Relaxed structures from a DFT study of Mn at the Σ13 (510)[001] symmetric tilt grain boundary in fcc Cu

They can include metastable forms and reference structures, such as a clean host or a free molecule. Learned potentials proposed many of the starting structures, and made any amorphous part.

A periodic cell (203 Cu and 1 Mn atoms, net moment 4.5 μB), relaxed in r2SCAN with the first 36 atoms held:
204
Lattice="10.727 0 0 0 9.1162 0 0 0 24.288" pbc="T T T"
Cu 2.682 0.606 0
Cu 6.257 0.606 0
Cu 9.833 0.606 0
Cu 0.894 4.289 0
Cu 4.47 4.289 0
Cu 8.045 4.289 0
Cu 2.682 6.128 0
Cu 6.257 6.128 0
Cu 9.833 6.128 0
Cu 0.894 7.963 0
Cu 4.47 7.963 0
Cu 8.045 7.963 0
Cu 2.682 2.718 1.156
Cu 6.257 2.718 1.156
Cu 9.833 2.718 1.156
Cu 0.894 0.916 1.518
Cu 4.47 0.916 1.518
Cu 8.045 0.916 1.518
Cu 2.682 8.123 1.769
Cu 6.257 8.123 1.769
Cu 9.833 8.123 1.769
Cu 0.894 6.397 1.901
Cu 4.47 6.397 1.901
Cu 8.045 6.397 1.901
Cu 0.894 6.397 22.387
Cu 4.47 6.397 22.387
Cu 8.045 6.397 22.387
Cu 2.682 8.123 22.519
Cu 6.257 8.123 22.519
Cu 9.833 8.123 22.519
Cu 0.894 0.916 22.77
Cu 4.47 0.916 22.77
Cu 8.045 0.916 22.77
Cu 2.682 2.718 23.132
Cu 6.257 2.718 23.132
Cu 9.833 2.718 23.132
Cu 2.682 4.811 2.243
Cu 6.258 4.81 2.244
Cu 9.833 4.81 2.243
Cu 0.896 3.08 2.744
Cu 4.47 3.08 2.744
Cu 8.046 3.08 2.744
Cu 2.683 1.213 3.152
Cu 6.258 1.213 3.153
Cu 9.835 1.213 3.152
Cu 0.896 8.514 3.486
Cu 4.47 8.514 3.486
Cu 8.047 8.514 3.486
Cu 2.683 6.786 3.808
Cu 6.257 6.787 3.808
Cu 9.836 6.786 3.807
Cu 0.898 5.116 4.109
Cu 4.47 5.116 4.11
Cu 8.047 5.116 4.11
Cu 2.684 3.381 4.448
Cu 6.257 3.381 4.446
Cu 9.838 3.381 4.445
Cu 0.899 1.588 4.825
Cu 4.47 1.588 4.824
Cu 8.048 1.587 4.822
Cu 2.685 8.915 5.211
Cu 6.258 8.915 5.209
Cu 9.839 8.914 5.209
Cu 0.901 7.157 5.591
Cu 4.471 7.157 5.591
Cu 8.049 7.158 5.587
Cu 2.686 5.418 5.924
Cu 6.258 5.419 5.919
Cu 9.841 5.419 5.918
Cu 0.901 3.693 6.222
Cu 4.471 3.693 6.222
Cu 8.05 3.689 6.213
Cu 6.26 1.954 6.546
Cu 9.84 1.954 6.546
Cu 2.687 1.955 6.555
Cu 0.903 0.199 6.927
Cu 4.471 0.198 6.927
Cu 8.05 0.198 6.921
Cu 2.688 7.52 7.318
Cu 6.26 7.526 7.308
Cu 9.843 7.526 7.308
Cu 0.903 5.73 7.7
Cu 4.472 5.73 7.7
Cu 8.052 5.726 7.675
Cu 2.688 3.999 8.041
Cu 6.264 3.992 8.026
Cu 9.839 3.992 8.026
Cu 0.902 2.325 8.335
Cu 4.476 2.325 8.336
Cu 8.052 2.322 8.328
Cu 6.265 0.597 8.644
Cu 9.84 0.597 8.644
Cu 2.689 0.59 8.66
Cu 0.904 7.902 8.986
Cu 4.476 7.902 8.986
Cu 8.053 7.894 8.973
Cu 2.689 6.031 9.424
Cu 6.281 6.037 9.375
Cu 9.824 6.036 9.376
Cu 0.89 4.303 9.91
Cu 4.49 4.303 9.91
Cu 8.052 4.299 9.892
Cu 2.691 2.705 10.239
Cu 6.272 2.704 10.234
Cu 9.834 2.704 10.234
Cu 0.899 0.982 10.37
Cu 4.484 0.982 10.371
Cu 8.054 0.983 10.367
Cu 2.691 8.186 10.645
Cu 6.281 8.21 10.612
Cu 9.828 8.209 10.612
Cu 0.845 6.42 10.979
Cu 4.535 6.42 10.979
Cu 8.053 6.389 10.988
Cu 2.692 1.145 12.148
Cu 6.29 1.139 12.148
Cu 9.82 1.139 12.147
Cu 0.868 2.928 12.144
Cu 4.517 2.929 12.146
Cu 8.055 2.986 12.145
Mn 2.692 4.841 12.144
Cu 6.255 4.81 12.134
Cu 9.854 4.811 12.133
Cu 0.886 8.516 12.148
Cu 4.497 8.516 12.149
Cu 8.056 8.495 12.149
Cu 0.844 6.418 13.311
Cu 4.54 6.419 13.311
Cu 8.057 6.389 13.303
Cu 2.692 8.184 13.65
Cu 6.283 8.209 13.684
Cu 9.829 8.209 13.684
Cu 0.899 0.983 13.924
Cu 4.484 0.983 13.924
Cu 8.056 0.983 13.928
Cu 2.692 2.707 14.052
Cu 6.275 2.707 14.055
Cu 9.836 2.707 14.055
Cu 0.893 4.304 14.38
Cu 4.494 4.304 14.381
Cu 8.056 4.3 14.398
Cu 2.691 6.03 14.866
Cu 6.285 6.036 14.918
Cu 9.826 6.036 14.918
Cu 0.905 7.902 15.306
Cu 4.478 7.903 15.306
Cu 8.055 7.894 15.32
Cu 2.69 0.591 15.632
Cu 6.266 0.599 15.648
Cu 9.841 0.598 15.648
Cu 0.902 2.327 15.957
Cu 4.476 2.327 15.957
Cu 8.053 2.325 15.964
Cu 2.69 3.998 16.251
Cu 6.267 3.992 16.265
Cu 9.841 3.991 16.265
Cu 0.906 5.731 16.592
Cu 4.473 5.731 16.591
Cu 8.053 5.726 16.618
Cu 2.689 7.521 16.971
Cu 6.261 7.527 16.981
Cu 9.845 7.527 16.982
Cu 0.904 0.2 17.364
Cu 4.472 0.2 17.363
Cu 8.051 0.2 17.37
Cu 2.687 1.954 17.736
Cu 6.26 1.953 17.746
Cu 9.841 1.953 17.746
Cu 0.901 3.692 18.07
Cu 4.472 3.692 18.07
Cu 8.05 3.688 18.08
Cu 2.687 5.419 18.364
Cu 6.258 5.419 18.369
Cu 9.843 5.419 18.37
Cu 0.902 7.158 18.699
Cu 4.471 7.158 18.698
Cu 8.05 7.16 18.703
Cu 2.686 8.913 19.079
Cu 6.259 8.913 19.081
Cu 9.84 8.913 19.081
Cu 0.899 1.587 19.467
Cu 4.47 1.588 19.467
Cu 8.048 1.586 19.47
Cu 2.684 3.38 19.841
Cu 6.257 3.381 19.843
Cu 9.838 3.381 19.844
Cu 0.898 5.117 20.179
Cu 4.47 5.117 20.179
Cu 8.047 5.117 20.179
Cu 2.684 6.785 20.481
Cu 6.258 6.785 20.482
Cu 9.837 6.785 20.482
Cu 0.897 8.514 20.804
Cu 4.47 8.514 20.803
Cu 8.047 8.514 20.804
Cu 2.683 1.213 21.137
Cu 6.258 1.213 21.136
Cu 9.835 1.213 21.137
Cu 0.895 3.08 21.544
Cu 4.469 3.08 21.544
Cu 8.046 3.08 21.543
Cu 2.681 4.81 22.047
Cu 6.256 4.81 22.046
Cu 9.832 4.81 22.046

A periodic cell (203 Cu and 1 Mn atoms, net moment 4.4 μB), relaxed in r2SCAN with the first 36 atoms held:
204
Lattice="10.727 0 0 0 9.1162 0 0 0 24.288" pbc="T T T"
Cu 2.682 0.606 0
Cu 6.257 0.606 0
Cu 9.833 0.606 0
Cu 0.894 4.289 0
Cu 4.47 4.289 0
Cu 8.045 4.289 0
Cu 2.682 6.128 0
Cu 6.257 6.128 0
Cu 9.833 6.128 0
Cu 0.894 7.963 0
Cu 4.47 7.963 0
Cu 8.045 7.963 0
Cu 2.682 2.718 1.156
Cu 6.257 2.718 1.156
Cu 9.833 2.718 1.156
Cu 0.894 0.916 1.518
Cu 4.47 0.916 1.518
Cu 8.045 0.916 1.518
Cu 2.682 8.123 1.769
Cu 6.257 8.123 1.769
Cu 9.833 8.123 1.769
Cu 0.894 6.397 1.901
Cu 4.47 6.397 1.901
Cu 8.045 6.397 1.901
Cu 0.894 6.397 22.387
Cu 4.47 6.397 22.387
Cu 8.045 6.397 22.387
Cu 2.682 8.123 22.519
Cu 6.257 8.123 22.519
Cu 9.833 8.123 22.519
Cu 0.894 0.916 22.77
Cu 4.47 0.916 22.77
Cu 8.045 0.916 22.77
Cu 2.682 2.718 23.132
Cu 6.257 2.718 23.132
Cu 9.833 2.718 23.132
Cu 2.682 4.81 2.242
Cu 6.258 4.81 2.241
Cu 9.834 4.81 2.242
Cu 0.895 3.077 2.745
Cu 4.47 3.079 2.743
Cu 8.047 3.079 2.743
Cu 2.681 1.212 3.152
Cu 6.258 1.212 3.151
Cu 9.834 1.212 3.152
Cu 0.894 8.514 3.483
Cu 4.471 8.513 3.484
Cu 8.046 8.513 3.485
Cu 2.683 6.785 3.804
Cu 6.259 6.785 3.805
Cu 9.833 6.786 3.804
Cu 0.895 5.114 4.107
Cu 4.472 5.115 4.106
Cu 8.047 5.115 4.106
Cu 2.684 3.378 4.446
Cu 6.26 3.379 4.442
Cu 9.834 3.378 4.446
Cu 0.895 1.582 4.826
Cu 4.471 1.584 4.821
Cu 8.049 1.584 4.821
Cu 2.684 8.911 5.208
Cu 6.261 8.912 5.208
Cu 9.836 8.91 5.21
Cu 0.896 7.157 5.581
Cu 4.473 7.157 5.585
Cu 8.049 7.157 5.587
Cu 2.686 5.419 5.912
Cu 6.262 5.418 5.915
Cu 9.834 5.419 5.913
Cu 0.897 3.688 6.215
Cu 4.476 3.688 6.211
Cu 8.046 3.689 6.213
Cu 2.686 1.947 6.547
Cu 9.836 1.947 6.549
Cu 6.262 1.951 6.541
Cu 0.898 0.187 6.931
Cu 4.474 0.194 6.924
Cu 8.05 0.195 6.925
Cu 2.686 7.522 7.309
Cu 6.262 7.525 7.308
Cu 9.839 7.52 7.314
Cu 0.897 5.737 7.673
Cu 4.476 5.728 7.681
Cu 8.048 5.73 7.689
Cu 2.694 3.994 8.011
Cu 6.263 3.993 8.026
Cu 9.829 3.996 8.012
Cu 0.899 2.309 8.322
Cu 4.48 2.32 8.324
Cu 8.047 2.321 8.326
Cu 6.263 0.597 8.645
Cu 2.69 0.582 8.653
Cu 9.838 0.582 8.655
Cu 0.902 7.88 8.999
Cu 4.475 7.894 8.982
Cu 8.053 7.897 8.982
Cu 2.698 6.034 9.384
Cu 6.255 6.035 9.382
Cu 9.833 6.029 9.402
Cu 0.901 4.306 9.808
Cu 4.477 4.303 9.893
Cu 8.046 4.305 9.899
Cu 2.696 2.7 10.203
Cu 6.263 2.712 10.239
Cu 9.832 2.705 10.207
Cu 0.902 0.97 10.371
Cu 4.48 0.984 10.369
Cu 8.051 0.985 10.369
Cu 2.696 8.184 10.634
Cu 6.263 8.21 10.611
Cu 9.838 8.178 10.636
Cu 0.918 6.347 10.996
Cu 4.489 6.398 10.991
Cu 8.017 6.409 10.981
Cu 2.703 1.136 12.146
Cu 9.832 1.135 12.145
Cu 6.267 1.158 12.146
Cu 4.462 2.979 12.141
Cu 8.072 2.977 12.144
Mn 0.904 3.068 12.137
Cu 6.266 4.802 12.118
Cu 9.743 4.904 12.127
Cu 0.905 8.486 12.148
Cu 4.495 8.508 12.148
Cu 8.039 8.508 12.146
Cu 2.788 4.906 12.253
Cu 0.891 6.367 13.307
Cu 4.541 6.418 13.315
Cu 8.018 6.408 13.306
Cu 2.7 8.183 13.661
Cu 6.272 8.222 13.689
Cu 9.835 8.187 13.662
Cu 0.906 0.976 13.92
Cu 4.482 0.987 13.924
Cu 8.055 0.988 13.923
Cu 6.268 2.715 14.048
Cu 2.704 2.712 14.078
Cu 9.836 2.71 14.078
Cu 4.492 4.311 14.392
Cu 8.051 4.308 14.392
Cu 0.908 4.313 14.466
Cu 2.708 6.034 14.887
Cu 6.276 6.044 14.93
Cu 9.826 6.034 14.899
Cu 0.903 7.89 15.296
Cu 4.481 7.903 15.315
Cu 8.056 7.901 15.315
Cu 2.692 0.59 15.636
Cu 6.267 0.605 15.65
Cu 9.841 0.59 15.637
Cu 0.903 2.317 15.965
Cu 4.482 2.327 15.964
Cu 8.051 2.327 15.965
Cu 2.697 3.999 16.276
Cu 6.267 3.994 16.265
Cu 9.837 3.998 16.275
Cu 0.903 5.741 16.61
Cu 4.478 5.733 16.608
Cu 8.055 5.731 16.614
Cu 2.689 7.524 16.974
Cu 6.266 7.532 16.988
Cu 9.844 7.525 16.979
Cu 0.901 0.194 17.36
Cu 4.475 0.202 17.368
Cu 8.054 0.201 17.368
Cu 2.688 1.951 17.742
Cu 9.84 1.95 17.743
Cu 6.264 1.954 17.752
Cu 0.9 3.692 18.075
Cu 4.477 3.691 18.078
Cu 8.05 3.69 18.08
Cu 2.688 5.422 18.374
Cu 6.263 5.421 18.373
Cu 9.841 5.422 18.375
Cu 0.9 7.161 18.706
Cu 4.473 7.161 18.703
Cu 8.052 7.161 18.705
Cu 2.685 8.912 19.08
Cu 6.262 8.915 19.084
Cu 9.839 8.912 19.081
Cu 0.897 1.585 19.466
Cu 4.471 1.587 19.471
Cu 8.05 1.586 19.471
Cu 2.685 3.381 19.843
Cu 6.26 3.382 19.846
Cu 9.837 3.38 19.844
Cu 0.897 5.116 20.182
Cu 4.471 5.118 20.182
Cu 8.048 5.118 20.182
Cu 2.685 6.786 20.485
Cu 6.26 6.786 20.483
Cu 9.837 6.786 20.485
Cu 0.897 8.515 20.806
Cu 4.471 8.515 20.805
Cu 8.048 8.515 20.806
Cu 2.682 1.213 21.137
Cu 6.259 1.213 21.138
Cu 9.836 1.213 21.137
Cu 0.895 3.079 21.544
Cu 4.47 3.08 21.545
Cu 8.046 3.08 21.545
Cu 2.681 4.81 22.049
Cu 6.256 4.81 22.048
Cu 9.833 4.81 22.048

A periodic cell (204 Cu and 1 Mn atoms, net moment 4.4 μB), relaxed in r2SCAN with the first 36 atoms held:
205
Lattice="10.727 0 0 0 9.1162 0 0 0 24.288" pbc="T T T"
Cu 2.682 0.606 0
Cu 6.257 0.606 0
Cu 9.833 0.606 0
Cu 0.894 4.289 0
Cu 4.47 4.289 0
Cu 8.045 4.289 0
Cu 2.682 6.128 0
Cu 6.257 6.128 0
Cu 9.833 6.128 0
Cu 0.894 7.963 0
Cu 4.47 7.963 0
Cu 8.045 7.963 0
Cu 2.682 2.718 1.156
Cu 6.257 2.718 1.156
Cu 9.833 2.718 1.156
Cu 0.894 0.916 1.518
Cu 4.47 0.916 1.518
Cu 8.045 0.916 1.518
Cu 2.682 8.123 1.769
Cu 6.257 8.123 1.769
Cu 9.833 8.123 1.769
Cu 0.894 6.397 1.901
Cu 4.47 6.397 1.901
Cu 8.045 6.397 1.901
Cu 0.894 6.397 22.387
Cu 4.47 6.397 22.387
Cu 8.045 6.397 22.387
Cu 2.682 8.123 22.519
Cu 6.257 8.123 22.519
Cu 9.833 8.123 22.519
Cu 0.894 0.916 22.77
Cu 4.47 0.916 22.77
Cu 8.045 0.916 22.77
Cu 2.682 2.718 23.132
Cu 6.257 2.718 23.132
Cu 9.833 2.718 23.132
Cu 2.682 4.812 2.236
Cu 6.258 4.812 2.236
Cu 9.833 4.814 2.23
Cu 0.894 3.082 2.733
Cu 4.471 3.082 2.735
Cu 8.047 3.082 2.733
Cu 2.68 1.212 3.143
Cu 6.261 1.212 3.144
Cu 9.834 1.211 3.148
Cu 0.89 8.511 3.482
Cu 4.471 8.51 3.476
Cu 8.051 8.511 3.483
Cu 2.677 6.782 3.8
Cu 6.264 6.782 3.8
Cu 9.834 6.783 3.805
Cu 0.89 5.115 4.099
Cu 4.472 5.114 4.1
Cu 8.052 5.115 4.099
Cu 2.68 3.381 4.429
Cu 6.264 3.38 4.429
Cu 9.835 3.388 4.428
Cu 0.894 1.588 4.808
Cu 4.472 1.583 4.801
Cu 8.049 1.589 4.808
Cu 2.681 8.909 5.188
Cu 6.265 8.909 5.189
Cu 9.836 8.91 5.21
Cu 0.886 7.147 5.587
Cu 8.06 7.147 5.589
Cu 4.474 7.152 5.562
Cu 2.671 5.412 5.903
Cu 6.277 5.411 5.903
Cu 9.836 5.413 5.923
Cu 0.896 3.695 6.206
Cu 4.474 3.679 6.188
Cu 8.051 3.696 6.208
Cu 2.687 1.948 6.52
Cu 6.26 1.949 6.521
Cu 9.837 1.977 6.514
Cu 0.903 0.19 6.9
Cu 4.474 0.191 6.891
Cu 8.046 0.192 6.899
Cu 2.686 7.519 7.273
Cu 6.263 7.518 7.274
Cu 9.84 7.506 7.337
Cu 4.475 5.712 7.617
Cu 0.884 5.719 7.712
Cu 8.066 5.72 7.718
Cu 2.696 3.979 8.004
Cu 6.254 3.98 8.004
Cu 9.838 4.005 8.047
Cu 0.914 2.319 8.3
Cu 4.476 2.308 8.307
Cu 8.037 2.319 8.299
Cu 2.697 0.584 8.614
Cu 6.256 0.583 8.614
Cu 9.84 0.631 8.557
Cu 4.476 7.885 8.943
Cu 0.93 7.888 8.966
Cu 8.026 7.89 8.961
Cu 2.748 6.031 9.309
Cu 6.199 6.029 9.317
Cu 9.847 6.034 9.527
Cu 0.93 4.255 9.894
Cu 4.475 4.288 9.882
Cu 8.024 4.256 9.895
Cu 9.841 2.649 10.173
Cu 2.727 2.672 10.214
Cu 6.227 2.673 10.213
Cu 4.478 0.943 10.345
Cu 0.938 0.981 10.347
Cu 8.019 0.981 10.346
Cu 9.842 8.386 10.473
Cu 2.712 8.207 10.599
Cu 6.246 8.206 10.598
Cu 1.123 6.352 10.969
Cu 4.468 6.382 10.98
Cu 7.847 6.362 10.955
Cu 2.732 1.085 12.149
Cu 6.229 1.085 12.147
Cu 9.844 1.202 12.147
Cu 1.052 2.865 12.145
Cu 4.48 2.902 12.145
Cu 7.911 2.862 12.142
Mn 9.844 4.438 12.143
Cu 6.179 4.745 12.106
Cu 0.889 8.5 12.149
Cu 4.481 8.468 12.149
Cu 2.783 4.748 12.159
Cu 9.843 6.789 12.15
Cu 8.071 8.501 12.15
Cu 1.118 6.36 13.336
Cu 4.495 6.382 13.31
Cu 7.828 6.353 13.321
Cu 2.717 8.205 13.698
Cu 6.247 8.21 13.699
Cu 9.845 8.387 13.823
Cu 0.94 0.985 13.948
Cu 8.022 0.983 13.949
Cu 4.481 0.945 13.95
Cu 2.732 2.678 14.075
Cu 6.232 2.675 14.073
Cu 9.844 2.652 14.116
Cu 0.933 4.258 14.396
Cu 4.485 4.29 14.406
Cu 8.028 4.257 14.396
Cu 9.837 6.036 14.761
Cu 2.761 6.028 14.976
Cu 6.208 6.033 14.987
Cu 0.932 7.892 15.33
Cu 8.028 7.888 15.328
Cu 4.48 7.885 15.352
Cu 2.699 0.587 15.678
Cu 6.258 0.587 15.679
Cu 9.842 0.634 15.736
Cu 0.916 2.322 15.993
Cu 4.479 2.312 15.984
Cu 8.04 2.321 15.993
Cu 9.841 4.006 16.243
Cu 2.699 3.98 16.287
Cu 6.259 3.978 16.287
Cu 0.886 5.721 16.571
Cu 8.071 5.721 16.578
Cu 4.478 5.712 16.676
Cu 2.69 7.519 17.015
Cu 6.267 7.521 17.018
Cu 9.841 7.507 16.952
Cu 0.905 0.194 17.392
Cu 4.476 0.194 17.4
Cu 8.048 0.193 17.392
Cu 2.688 1.949 17.772
Cu 6.262 1.948 17.772
Cu 9.839 1.978 17.779
Cu 0.897 3.698 18.084
Cu 4.475 3.678 18.105
Cu 8.053 3.696 18.085
Cu 2.671 5.413 18.384
Cu 6.279 5.412 18.385
Cu 9.841 5.414 18.366
Cu 0.888 7.149 18.701
Cu 8.063 7.149 18.703
Cu 4.474 7.155 18.727
Cu 2.682 8.908 19.102
Cu 6.266 8.909 19.102
Cu 9.838 8.909 19.079
Cu 0.895 1.59 19.483
Cu 4.472 1.583 19.491
Cu 8.05 1.589 19.483
Cu 2.68 3.381 19.86
Cu 6.264 3.381 19.86
Cu 9.836 3.389 19.863
Cu 0.891 5.116 20.19
Cu 4.471 5.116 20.188
Cu 8.053 5.116 20.19
Cu 2.679 6.782 20.489
Cu 6.266 6.782 20.489
Cu 9.837 6.783 20.485
Cu 0.891 8.511 20.807
Cu 4.472 8.511 20.814
Cu 8.052 8.511 20.807
Cu 2.68 1.212 21.146
Cu 6.261 1.212 21.146
Cu 9.835 1.211 21.141
Cu 0.894 3.083 21.555
Cu 4.47 3.083 21.553
Cu 8.047 3.083 21.555
Cu 2.681 4.811 22.055
Cu 6.257 4.811 22.054
Cu 9.832 4.813 22.06

A periodic cell (203 Cu and 1 Mn atoms, net moment 4.3 μB), relaxed in r2SCAN with the first 36 atoms held:
204
Lattice="10.727 0 0 0 9.1162 0 0 0 24.288" pbc="T T T"
Cu 2.682 0.606 0
Cu 6.257 0.606 0
Cu 9.833 0.606 0
Cu 0.894 4.289 0
Cu 4.47 4.289 0
Cu 8.045 4.289 0
Cu 2.682 6.128 0
Cu 6.257 6.128 0
Cu 9.833 6.128 0
Cu 0.894 7.963 0
Cu 4.47 7.963 0
Cu 8.045 7.963 0
Cu 2.682 2.718 1.156
Cu 6.257 2.718 1.156
Cu 9.833 2.718 1.156
Cu 0.894 0.916 1.518
Cu 4.47 0.916 1.518
Cu 8.045 0.916 1.518
Cu 2.682 8.123 1.769
Cu 6.257 8.123 1.769
Cu 9.833 8.123 1.769
Cu 0.894 6.397 1.901
Cu 4.47 6.397 1.901
Cu 8.045 6.397 1.901
Cu 0.894 6.397 22.387
Cu 4.47 6.397 22.387
Cu 8.045 6.397 22.387
Cu 2.682 8.123 22.519
Cu 6.257 8.123 22.519
Cu 9.833 8.123 22.519
Cu 0.894 0.916 22.77
Cu 4.47 0.916 22.77
Cu 8.045 0.916 22.77
Cu 2.682 2.718 23.132
Cu 6.257 2.718 23.132
Cu 9.833 2.718 23.132
Cu 2.682 4.81 2.244
Cu 6.257 4.81 2.243
Cu 9.834 4.81 2.243
Cu 0.896 3.078 2.746
Cu 4.47 3.078 2.746
Cu 8.046 3.079 2.744
Cu 2.683 1.213 3.154
Cu 6.256 1.213 3.152
Cu 9.836 1.213 3.151
Cu 0.897 8.515 3.486
Cu 4.47 8.515 3.486
Cu 8.046 8.515 3.485
Cu 2.683 6.788 3.803
Cu 6.257 6.788 3.805
Cu 9.835 6.787 3.805
Cu 0.896 5.116 4.108
Cu 4.472 5.116 4.109
Cu 8.047 5.117 4.106
Cu 6.26 3.38 4.445
Cu 9.835 3.38 4.445
Cu 2.684 3.379 4.45
Cu 0.898 1.585 4.829
Cu 4.471 1.585 4.829
Cu 8.048 1.584 4.819
Cu 2.685 8.913 5.216
Cu 6.258 8.915 5.209
Cu 9.838 8.915 5.209
Cu 0.899 7.159 5.589
Cu 4.472 7.159 5.59
Cu 8.049 7.16 5.582
Cu 2.686 5.424 5.909
Cu 6.262 5.421 5.914
Cu 9.836 5.421 5.914
Cu 0.893 3.692 6.217
Cu 4.479 3.691 6.217
Cu 8.049 3.689 6.213
Cu 6.266 1.95 6.547
Cu 9.833 1.95 6.546
Cu 2.686 1.952 6.558
Cu 0.9 0.194 6.934
Cu 4.473 0.195 6.934
Cu 8.05 0.196 6.925
Cu 2.688 7.515 7.321
Cu 6.264 7.529 7.308
Cu 9.838 7.529 7.307
Cu 0.894 5.734 7.688
Cu 4.481 5.735 7.689
Cu 8.051 5.737 7.677
Cu 2.688 4.01 8.001
Cu 6.28 3.999 8.023
Cu 9.822 3.998 8.022
Cu 0.889 2.325 8.332
Cu 4.488 2.326 8.333
Cu 8.052 2.317 8.336
Cu 2.689 0.59 8.662
Cu 6.265 0.59 8.654
Cu 9.839 0.59 8.654
Cu 0.902 7.89 8.994
Cu 4.477 7.89 8.994
Cu 8.053 7.907 8.988
Cu 2.688 6.003 9.415
Cu 6.286 6.061 9.383
Cu 9.818 6.061 9.381
Cu 0.816 4.332 9.874
Cu 4.561 4.333 9.876
Cu 8.053 4.303 9.9
Cu 6.276 2.696 10.244
Cu 9.831 2.695 10.243
Mn 2.689 2.78 10.276
Cu 0.887 0.967 10.382
Cu 4.495 0.968 10.383
Cu 8.054 0.975 10.38
Cu 2.691 8.188 10.635
Cu 6.27 8.191 10.638
Cu 9.839 8.191 10.638
Cu 0.894 6.391 10.998
Cu 4.483 6.391 10.998
Cu 8.054 6.393 10.998
Cu 6.286 4.826 12.146
Cu 9.822 4.826 12.148
Cu 2.692 1.129 12.176
Cu 6.271 1.142 12.16
Cu 9.838 1.142 12.16
Cu 0.869 2.992 12.172
Cu 4.514 2.992 12.171
Cu 8.055 2.974 12.152
Cu 2.692 4.833 12.224
Cu 0.903 8.498 12.16
Cu 4.481 8.498 12.16
Cu 8.055 8.503 12.158
Cu 0.89 6.389 13.312
Cu 4.495 6.39 13.313
Cu 8.056 6.394 13.311
Cu 2.693 8.175 13.677
Cu 6.271 8.193 13.678
Cu 9.841 8.192 13.677
Cu 0.9 0.986 13.927
Cu 4.483 0.986 13.927
Cu 8.055 0.981 13.93
Cu 2.692 2.722 14.045
Cu 6.277 2.707 14.067
Cu 9.834 2.707 14.067
Cu 0.896 4.3 14.407
Cu 4.49 4.3 14.407
Cu 8.056 4.302 14.397
Cu 2.692 6.021 14.895
Cu 6.273 6.032 14.908
Cu 9.838 6.031 14.907
Cu 0.902 7.896 15.308
Cu 4.48 7.896 15.308
Cu 8.055 7.895 15.313
Cu 2.69 0.595 15.634
Cu 6.266 0.594 15.644
Cu 9.841 0.594 15.644
Cu 0.902 2.324 15.962
Cu 4.477 2.324 15.963
Cu 8.053 2.323 15.968
Cu 2.69 3.99 16.266
Cu 6.268 3.992 16.269
Cu 9.84 3.992 16.269
Cu 0.903 5.729 16.602
Cu 4.477 5.729 16.603
Cu 8.053 5.728 16.608
Cu 2.689 7.523 16.975
Cu 6.264 7.524 16.98
Cu 9.842 7.524 16.98
Cu 0.902 0.197 17.364
Cu 4.474 0.197 17.364
Cu 8.052 0.197 17.367
Cu 2.687 1.949 17.743
Cu 6.261 1.95 17.746
Cu 9.84 1.95 17.746
Cu 0.899 3.689 18.076
Cu 4.474 3.689 18.076
Cu 8.05 3.689 18.079
Cu 2.687 5.418 18.37
Cu 6.262 5.419 18.372
Cu 9.839 5.419 18.372
Cu 0.9 7.157 18.702
Cu 4.473 7.157 18.702
Cu 8.05 7.158 18.703
Cu 2.686 8.911 19.081
Cu 6.261 8.911 19.081
Cu 9.838 8.911 19.081
Cu 0.898 1.585 19.468
Cu 4.471 1.585 19.468
Cu 8.048 1.584 19.469
Cu 2.684 3.379 19.843
Cu 6.26 3.38 19.845
Cu 9.836 3.38 19.845
Cu 0.896 5.116 20.181
Cu 4.471 5.116 20.181
Cu 8.047 5.116 20.181
Cu 2.684 6.784 20.483
Cu 6.26 6.785 20.483
Cu 9.836 6.785 20.483
Cu 0.896 8.513 20.804
Cu 4.471 8.513 20.804
Cu 8.047 8.513 20.805
Cu 2.683 1.212 21.138
Cu 6.258 1.212 21.137
Cu 9.834 1.212 21.137
Cu 0.895 3.079 21.544
Cu 4.47 3.079 21.544
Cu 8.046 3.079 21.545
Cu 2.681 4.809 22.047
Cu 6.256 4.809 22.047
Cu 9.832 4.81 22.048
